Relaxed structures: Pbcn W2C(010) on P-31m PbSb2O6(10-11)

3 cells of W2C(010) on 2 of PbSb2O6(10-11), with [001] along [1-210]; the film is strained by +2.3% and +0.0% in the plane and −1.0% along its normal. The learned potential PET-MAD placed the film on the substrate, for up to three pairs of terminations. DFT then relaxed up to 6 Å on each side of the interface, with the rest of the substrate held and the rest of the film rigid, and the same atoms of each slab alone.

The interface (24 C, 72 O, 12 Pb, 24 Sb and 48 W atoms), relaxed in r2SCAN+rVV10:
180
Lattice="5.3133 0 0 0 14.1132 0 0 0 46.08" pbc="T T F"
O 3.779 2.981 6.897
O 1.122 10.037 6.897
O 4.847 0.245 6.987
O 2.191 7.301 6.987
Sb 5.312 1.946 7.612
O 1.042 3.649 7.586
Sb 2.656 9.003 7.612
O 3.699 10.706 7.586
Pb 0.26 6.233 7.932
Pb 2.916 13.289 7.932
O 1.765 1.343 8.37
O 4.421 8.4 8.37
Sb 2.71 3.119 8.537
Sb 0.053 10.176 8.537
O 3.306 4.975 8.978
O 0.65 12.031 8.978
O 4.314 2.139 9.289
O 1.657 9.196 9.289
O 0.995 6.104 10.28
O 3.652 13.16 10.28
O 1.994 3.312 10.409
O 4.65 10.369 10.409
Sb 2.663 5.131 10.859
Sb 0.007 12.187 10.859
O 3.654 6.834 11.172
O 0.997 13.891 11.172
Pb 0.033 2.14 11.513
Pb 2.689 9.197 11.513
O 4.305 4.439 11.761
O 1.649 11.496 11.761
Sb 0 6.14 12.042
Sb 2.657 13.196 12.042
O 3.297 0.922 12.483
O 0.641 7.979 12.483
O 1.649 5.163 12.602
O 4.305 12.219 12.602
O 1.008 2.06 13.807
O 3.664 9.117 13.807
O 4.672 6.301 13.926
O 2.016 13.358 13.926
Sb 2.657 1.083 14.367
Sb 0 8.14 14.367
O 3.664 2.784 14.648
O 1.008 9.841 14.648
Pb 2.657 5.112 14.949
Pb 0 12.168 14.949
O 4.305 0.383 15.25
O 1.649 7.439 15.25
Sb 0 2.084 15.53
Sb 2.657 9.14 15.53
O 0.641 3.923 15.972
O 3.297 10.979 15.972
O 1.649 1.107 16.091
O 4.305 8.163 16.091
O 3.664 5.061 17.295
O 1.008 12.117 17.295
O 4.672 2.245 17.415
O 2.016 9.301 17.415
Sb 0 4.084 17.856
Sb 2.657 11.14 17.856
O 1.008 5.785 18.137
O 3.664 12.841 18.137
Pb 2.657 1.056 18.438
Pb 0 8.112 18.438
O 1.649 3.383 18.738
O 4.305 10.44 18.738
Sb 2.657 5.084 19.019
Sb 0 12.141 19.019
O 3.297 6.923 19.46
O 0.641 13.98 19.46
O 4.305 4.107 19.58
O 1.649 11.164 19.58
O 3.664 1.005 20.784
O 1.008 8.061 20.784
O 2.016 5.245 20.903
O 4.672 12.302 20.903
Sb 0 0.028 21.345
Sb 2.657 7.084 21.345
O 0.977 1.743 21.613
O 3.66 8.778 21.641
Pb 5.29 4.072 21.991
Pb 2.684 11.124 21.978
O 4.314 6.386 22.23
O 1.647 13.47 22.224
Sb 2.635 1.067 22.483
Sb 0.007 8.087 22.502
O 0.673 9.903 22.872
O 3.188 2.908 22.951
O 4.285 0.08 23.053
O 1.675 7.117 23.091
O 3.84 11.158 24.222
O 1.963 1.178 24.371
O 4.745 8.278 24.402
O 0.91 4.024 24.459
Sb 0.155 10.17 24.778
O 1.103 11.907 24.822
Sb 2.581 3.045 24.869
O 3.527 4.758 25.127
Pb 0.043 14.075 25.204
Pb 2.748 7.255 25.369
O 1.907 9.603 25.516
O 4.257 2.339 25.629
Sb 2.802 11.375 25.956
Sb 5.152 4.039 26.187
O 4.487 10.12 26.505
O 1.588 2.81 26.628
O 0.551 8.149 27.347
O 0.437 12.923 27.449
C 3.289 1.134 28.444
C 3.113 5.997 28.407
W 4.804 9.373 28.503
W 1.703 2.429 28.616
C 3.136 10.612 28.614
W 1.506 7.171 28.689
W 1.567 11.886 28.715
W 4.736 4.766 28.756
W 4.844 14.044 28.754
C 0.568 1.277 29.913
W 4.107 2.498 29.913
W 2.262 4.659 29.944
C 0.49 10.575 29.872
W 2.328 0.021 30.038
C 0.522 5.956 29.992
W 4.039 7.208 29.995
W 2.275 9.395 30.044
W 4.059 11.825 30.087
W 4.985 0.12 31.538
C 3.203 3.572 31.511
W 4.965 9.497 31.534
W 1.387 11.766 31.528
W 1.416 2.344 31.565
W 4.974 4.829 31.587
W 1.411 7.033 31.593
C 3.18 8.279 31.567
C 3.178 12.999 31.566
W 2.284 0.071 33.024
W 4.078 2.37 33.011
C 0.53 3.571 33.011
W 2.301 4.78 33.008
W 4.079 7.077 33.024
C 0.535 8.285 33.013
W 2.282 9.5 33.014
W 4.081 11.79 33.033
C 0.524 12.988 33.008
W 4.945 0.009 34.561
C 3.185 1.224 34.556
W 1.427 2.441 34.565
W 4.945 4.714 34.561
C 3.185 5.929 34.556
W 1.427 7.145 34.565
W 4.945 9.418 34.561
C 3.185 10.633 34.556
W 1.427 11.85 34.565
W 2.305 0.002 36.01
C 0.53 1.223 36.024
W 4.066 2.444 36.011
W 2.305 4.707 36.01
C 0.53 5.927 36.024
W 4.066 7.148 36.011
W 2.305 9.411 36.01
C 0.53 10.632 36.024
W 4.066 11.852 36.011
W 4.924 0.148 37.606
W 1.455 2.295 37.609
C 3.188 3.577 37.585
W 4.924 4.853 37.606
W 1.455 7 37.609
C 3.188 8.281 37.585
W 4.924 9.557 37.606
W 1.455 11.704 37.609
C 3.188 12.986 37.585
W 2.123 0.109 38.804
W 4.257 2.336 38.801
W 2.123 4.814 38.804
W 4.257 7.04 38.801
W 2.123 9.518 38.804
W 4.257 11.745 38.801
C 0.53 3.577 39.123
C 0.53 8.281 39.123
C 0.53 12.986 39.123

The strained slab of Pbcn W2C(010) alone (24 C and 48 W atoms), relaxed in r2SCAN+rVV10:
72
Lattice="5.3133 0 0 0 14.1132 0 0 0 24" pbc="T T F"
C 3.184 1.203 6.665
C 3.184 5.907 6.665
C 3.184 10.612 6.665
W 1.593 2.457 6.984
W 4.774 4.653 6.984
W 1.593 7.161 6.984
W 4.774 9.357 6.984
W 1.593 11.866 6.984
W 4.774 14.061 6.984
C 0.527 1.202 8.16
W 4.097 2.472 8.164
W 2.271 4.638 8.164
C 0.527 5.907 8.16
W 4.097 7.176 8.164
W 2.271 9.342 8.164
C 0.527 10.611 8.16
W 4.097 11.881 8.164
W 2.271 14.046 8.164
C 3.183 3.555 9.731
C 3.183 8.259 9.731
C 3.183 12.964 9.731
W 4.983 0.096 9.777
W 1.384 2.309 9.776
W 4.983 4.801 9.777
W 1.384 7.013 9.776
W 4.983 9.505 9.777
W 1.384 11.718 9.776
W 2.299 0.058 11.224
W 4.068 2.348 11.224
C 0.527 3.554 11.224
W 2.299 4.762 11.224
W 4.068 7.052 11.224
C 0.527 8.259 11.224
W 2.299 9.466 11.224
W 4.068 11.757 11.224
C 0.527 12.963 11.224
C 3.183 1.203 12.765
W 1.424 2.419 12.774
W 4.943 4.692 12.77
C 3.183 5.907 12.765
W 1.424 7.124 12.774
W 4.943 9.397 12.77
C 3.183 10.612 12.765
W 1.424 11.828 12.774
W 4.943 14.101 12.77
C 0.528 1.202 14.233
W 4.064 2.422 14.22
W 2.303 4.685 14.219
C 0.528 5.906 14.233
W 4.064 7.127 14.22
W 2.303 9.39 14.219
C 0.528 10.61 14.233
W 4.064 11.831 14.22
W 2.303 14.094 14.219
W 4.922 0.127 15.815
W 1.452 2.274 15.818
C 3.186 3.556 15.794
W 4.922 4.832 15.815
W 1.452 6.978 15.818
C 3.186 8.26 15.794
W 4.922 9.536 15.815
W 1.452 11.683 15.818
C 3.186 12.965 15.794
W 2.121 0.088 17.013
W 4.255 2.315 17.009
W 2.121 4.792 17.013
W 4.255 7.019 17.009
W 2.121 9.497 17.013
W 4.255 11.724 17.009
C 0.528 3.556 17.332
C 0.528 8.26 17.332
C 0.528 12.965 17.332

The interface (24 C, 72 O, 12 Pb, 24 Sb and 48 W atoms), relaxed in r2SCAN+rVV10:
180
Lattice="5.3133 0 0 0 14.1132 0 0 0 46.08" pbc="T T F"
O 3.779 2.981 6.867
O 1.122 10.037 6.867
O 4.847 0.245 6.957
O 2.191 7.301 6.957
Sb 5.312 1.946 7.583
O 1.042 3.649 7.556
Sb 2.656 9.003 7.583
O 3.699 10.706 7.556
Pb 0.26 6.233 7.903
Pb 2.916 13.289 7.903
O 1.765 1.343 8.341
O 4.421 8.4 8.341
Sb 2.71 3.119 8.508
Sb 0.053 10.176 8.508
O 3.306 4.975 8.948
O 0.65 12.031 8.948
O 4.314 2.139 9.26
O 1.657 9.196 9.26
O 0.995 6.104 10.251
O 3.652 13.16 10.251
O 1.994 3.312 10.38
O 4.65 10.369 10.38
Sb 2.663 5.131 10.829
Sb 0.007 12.187 10.829
O 3.654 6.834 11.142
O 0.997 13.891 11.142
Pb 0.033 2.14 11.484
Pb 2.689 9.197 11.484
O 4.305 4.439 11.732
O 1.649 11.496 11.732
Sb 0 6.14 12.012
Sb 2.657 13.196 12.012
O 3.297 0.922 12.454
O 0.641 7.979 12.454
O 1.649 5.163 12.573
O 4.305 12.219 12.573
O 1.008 2.06 13.777
O 3.664 9.117 13.777
O 4.672 6.301 13.897
O 2.016 13.358 13.897
Sb 2.657 1.083 14.338
Sb 0 8.14 14.338
O 3.664 2.784 14.619
O 1.008 9.841 14.619
Pb 2.657 5.112 14.92
Pb 0 12.168 14.92
O 4.305 0.383 15.22
O 1.649 7.439 15.22
Sb 0 2.084 15.501
Sb 2.657 9.14 15.501
O 0.641 3.923 15.942
O 3.297 10.979 15.942
O 1.649 1.107 16.062
O 4.305 8.163 16.062
O 3.664 5.061 17.266
O 1.008 12.117 17.266
O 4.672 2.245 17.385
O 2.016 9.301 17.385
Sb 0 4.084 17.827
Sb 2.657 11.14 17.827
O 1.008 5.785 18.108
O 3.664 12.841 18.108
Pb 2.657 1.056 18.408
Pb 0 8.112 18.408
O 1.649 3.383 18.709
O 4.305 10.44 18.709
Sb 2.657 5.084 18.99
Sb 0 12.141 18.99
O 3.297 6.923 19.431
O 0.641 13.98 19.431
O 4.305 4.107 19.55
O 1.649 11.164 19.55
O 3.664 1.005 20.755
O 1.008 8.061 20.755
O 2.016 5.245 20.874
O 4.672 12.302 20.874
Sb 0 0.028 21.315
Sb 2.657 7.084 21.315
O 1.004 1.726 21.64
O 3.635 8.8 21.589
Pb 2.65 11.141 21.947
Pb 0.049 4.071 21.993
O 4.288 6.4 22.209
O 1.653 13.445 22.212
Sb 2.674 1.033 22.486
Sb 5.287 8.105 22.457
O 3.363 2.84 22.883
O 0.554 9.946 22.924
O 4.32 0.025 23.039
O 1.611 7.11 23.002
O 1.183 3.991 24.313
O 2.165 1.2 24.407
O 4.629 8.237 24.353
O 3.649 11.119 24.491
Sb 2.853 3.055 24.81
Sb 5.303 10.072 24.842
O 3.822 4.782 24.881
O 0.946 11.784 25.121
Pb 2.646 6.893 25.198
Pb 0.121 0.038 25.302
O 4.575 2.403 25.601
O 1.7 9.373 25.609
Sb 0.121 4.199 26.068
Sb 2.548 11.075 26.172
O 2.029 3.078 26.629
O 4.418 9.931 26.641
O 3.821 13.752 27.156
O 3.62 6.648 27.344
C 1.159 13.634 28.41
W 2.872 3.323 28.513
W 4.638 5.255 28.536
C 1.226 8.825 28.482
W 4.802 9.873 28.609
W 2.899 12.63 28.555
W 4.745 0.459 28.662
C 1.08 4.297 28.685
W 2.928 7.788 28.725
C 3.704 1.912 29.859
C 3.813 11.24 29.916
W 2.045 10.11 30.037
W 2.029 0.636 30.087
W 0.194 3.01 30.066
C 3.869 6.5 30.072
W 0.242 7.801 30.139
W 0.237 12.423 30.054
W 2.104 5.294 30.174
W 4.664 0.64 31.508
W 2.887 3.029 31.526
W 4.704 10.054 31.531
W 2.89 12.468 31.485
C 1.12 1.85 31.555
W 4.724 5.324 31.56
C 1.151 6.538 31.572
W 2.898 7.743 31.552
C 1.148 11.255 31.552
W 2.038 0.663 33.032
W 0.228 12.414 33.039
W 0.226 2.972 33.066
C 3.795 4.172 33.089
W 2.067 5.395 33.091
W 0.236 7.712 33.056
C 3.798 8.908 33.079
W 2.052 10.101 33.058
C 3.79 13.595 33.066
C 1.138 4.19 34.534
C 1.138 8.894 34.534
C 1.138 13.598 34.534
W 4.701 0.698 34.556
W 2.89 2.977 34.553
W 4.701 5.402 34.556
W 2.89 7.681 34.553
W 4.701 10.106 34.556
W 2.89 12.385 34.553
W 2.037 0.635 36.061
C 3.794 1.838 36.062
W 0.24 3.042 36.058
W 2.037 5.34 36.061
C 3.794 6.543 36.062
W 0.24 7.746 36.058
W 2.037 10.044 36.061
C 3.794 11.247 36.062
W 0.24 12.45 36.058
W 4.709 0.66 37.565
C 1.138 1.84 37.579
W 2.884 3.018 37.568
W 4.709 5.364 37.565
C 1.138 6.544 37.579
W 2.884 7.723 37.568
W 4.709 10.069 37.565
C 1.138 11.249 37.579
W 2.884 12.427 37.568
W 2.072 0.456 38.887
W 0.208 3.22 38.886
W 2.072 5.161 38.887
W 0.208 7.924 38.886
W 2.072 9.865 38.887
W 0.208 12.629 38.886
C 3.797 4.191 39.171
C 3.797 8.896 39.171
C 3.797 13.6 39.171

The strained slab of Pbcn W2C(010) alone (24 C and 48 W atoms), relaxed in r2SCAN+rVV10:
72
Lattice="5.3133 0 0 0 14.1132 0 0 0 24" pbc="T T F"
C 1.042 4.148 6.596
C 1.042 8.852 6.596
C 1.042 13.556 6.596
W 4.598 0.363 6.865
W 2.8 3.228 6.865
W 4.598 5.067 6.865
W 2.8 7.932 6.865
W 4.598 9.772 6.865
W 2.8 12.637 6.865
C 3.699 1.795 8.161
C 3.699 6.5 8.161
C 3.699 11.204 8.161
W 1.975 0.574 8.274
W 0.109 3.017 8.275
W 1.975 5.278 8.274
W 0.109 7.722 8.275
W 1.975 9.982 8.274
W 0.109 12.426 8.275
W 4.601 0.601 9.726
C 1.042 1.795 9.729
W 2.796 2.99 9.726
W 4.601 5.306 9.726
C 1.042 6.5 9.729
W 2.796 7.694 9.726
W 4.601 10.01 9.726
C 1.042 11.204 9.729
W 2.796 12.399 9.726
W 0.129 2.945 11.249
W 0.129 7.649 11.249
W 0.129 12.353 11.249
W 1.954 0.647 11.25
C 3.698 4.148 11.266
W 1.954 5.351 11.25
C 3.698 8.853 11.266
W 1.954 10.056 11.25
C 3.698 13.557 11.266
W 4.604 0.656 12.744
W 2.793 2.935 12.742
C 1.042 4.148 12.722
W 4.604 5.36 12.744
W 2.793 7.639 12.742
C 1.042 8.852 12.722
W 4.604 10.064 12.744
W 2.793 12.343 12.742
C 1.042 13.556 12.722
W 1.94 0.593 14.249
W 0.143 3 14.246
W 1.94 5.298 14.249
W 0.143 7.704 14.246
W 1.94 10.002 14.249
W 0.143 12.408 14.246
C 3.697 1.796 14.25
C 3.697 6.501 14.25
C 3.697 11.205 14.25
W 4.612 0.618 15.754
C 1.041 1.798 15.768
W 2.787 2.976 15.756
W 4.612 5.322 15.754
C 1.041 6.502 15.768
W 2.787 7.681 15.756
W 4.612 10.027 15.754
C 1.041 11.207 15.768
W 2.787 12.385 15.756
W 1.975 0.414 17.075
W 0.111 3.178 17.074
W 1.975 5.119 17.075
W 0.111 7.882 17.074
W 1.975 9.823 17.075
W 0.111 12.587 17.074
C 3.7 4.149 17.359
C 3.7 8.854 17.359
C 3.7 13.558 17.359
